Relaxed structures: AlAs/AlAs0.6875Sb0.3125 on In0.2Ga0.8As(001)

Each layer is strained to the substrate's lattice, and an alloy is one quasirandom cell.

Bulk AlAs, strained in its (001) plane (AlAs), relaxed in r2SCAN+rVV10:
{"group": "I-4m2", "cell": {"a": 4.057, "c": 5.597}, "sites": [["Al", "2a", 0, 0, 0], ["As", "2d", 0, 0.5, 0.75]]}

Bulk AlAs0.6875Sb0.3125, strained in its (001) plane (16 Al, 11 As and 5 Sb atoms), relaxed in r2SCAN+rVV10:
32
Lattice="8.1148 0 0 0 8.1148 0 0 0 11.7963" pbc="T T T"
Al 0.119 0.099 0.752
Al 0.006 3.964 0.828
Al 4.06 4.05 0.926
Al 3.927 8.113 0.856
As 1.994 0.013 2.314
Sb 6.107 0.009 2.284
As 2.008 4.042 2.299
As 6.112 4.039 2.303
Al 2.025 2.021 3.718
Al 2.01 6.092 3.701
Al 6.086 2.115 3.819
Al 6.101 5.991 3.8
As 0.032 2.024 5.16
As 4.022 2.025 5.156
As 0.032 6.09 5.164
As 4.023 6.09 5.16
Al 3.947 4.042 6.542
Al 0.105 4.056 6.523
Al 0.008 0.003 6.585
Al 4.05 0.018 6.602
As 2.015 0.022 8.021
As 6.102 0.034 8.011
As 2.012 4.032 8.023
Sb 6.096 4.039 8.035
Al 2.023 6.072 9.375
Al 1.943 2.04 9.475
Al 6.087 6.203 9.488
Al 6.192 1.928 9.588
As 0.048 2.039 11.058
Sb 4.031 2.035 11.058
Sb 0.037 6.079 11.059
Sb 4.017 6.073 11.058

A superlattice of the two layers (48 Al, 42 As and 6 Sb atoms), relaxed in r2SCAN:
96
Lattice="8.1148 0 0 0 8.1148 0 0 0 34.4862" pbc="T T T"
Al 0.019 4.057 0.717
Al 4.036 4.066 0.695
Al 0 8.111 0.67
Al 4.056 8.102 0.65
As 2.033 4.06 2.125
As 6.08 4.06 2.087
As 2.033 8.109 2.075
As 6.081 8.11 2.07
Al 2.033 2.017 3.499
Al 6.081 2.025 3.486
Al 2.03 6.096 3.507
Al 6.083 6.088 3.493
As 4.06 2.024 4.905
As 8.111 2.024 4.896
As 4.06 6.09 4.908
As 8.111 6.09 4.904
Al 4.059 0 6.315
Al 8.112 0.001 6.311
Al 4.058 4.056 6.31
Al 8.114 4.055 6.306
As 2.027 0 7.718
As 6.087 0 7.717
As 2.027 4.056 7.717
As 6.087 4.056 7.718
Al 2.028 2.027 9.127
Al 6.086 2.026 9.123
Al 2.028 6.087 9.126
Al 6.086 6.089 9.122
As 4.06 2.024 10.532
As 8.111 2.024 10.532
As 4.06 6.091 10.53
As 8.111 6.091 10.532
Al -0.001 0.001 11.949
Al 4.057 0 11.949
Al 4.066 4.058 11.928
Al 8.105 4.057 11.928
As 2.028 4.057 13.308
As 6.086 4.057 13.349
As 2.028 0.001 13.36
As 6.086 0.001 13.364
Al 2.029 2.057 14.738
Al 2.028 6.058 14.735
Al 6.086 2.035 14.769
Al 6.086 6.081 14.767
As 0.016 2.058 16.166
As 4.041 2.058 16.161
As 0.016 6.058 16.16
As 4.041 6.057 16.157
Al 0.088 8.112 17.516
Al 3.966 8.113 17.51
Al 0.005 4.062 17.627
Al 4.052 4.06 17.621
As 2.032 4.064 19.047
As 2.031 8.111 19.003
Sb 6.081 8.11 19.038
As 6.082 4.064 19.051
Al 2.03 2.011 20.43
Al 2.039 6.106 20.45
Al 6.083 2.122 20.549
Al 6.076 5.994 20.57
As 0.037 2.023 21.889
As 4.018 2.023 21.897
As 0.038 6.095 21.901
As 4.019 6.093 21.946
Al 0.011 0.006 23.333
Al 3.945 4.033 23.305
Al 0.105 4.055 23.267
Al 4.049 0.028 23.368
As 2.012 0.024 24.785
As 6.107 0.039 24.773
As 2.006 4.028 24.783
Sb 6.1 4.038 24.801
Al 2.023 6.071 26.141
Al 1.944 2.039 26.245
Al 6.087 6.209 26.258
Al 6.197 1.926 26.363
As 0.053 2.032 27.835
Sb 4.029 2.027 27.837
Sb 0.04 6.084 27.835
Sb 4.014 6.079 27.836
Al 0.131 0.1 29.343
Al 0.006 3.961 29.396
Al 4.061 4.048 29.498
Al 3.912 8.113 29.451
As 1.99 0.018 30.94
Sb 6.108 0.011 30.863
As 2.006 4.036 30.873
As 6.116 4.031 30.873
Al 2.024 2.048 32.34
Al 2.001 6.063 32.303
Al 6.088 2.116 32.405
Al 6.112 5.985 32.367
As 4.041 6.06 33.723
As 0.016 2.05 33.781
As 4.038 2.05 33.77
As 0.017 6.059 33.773
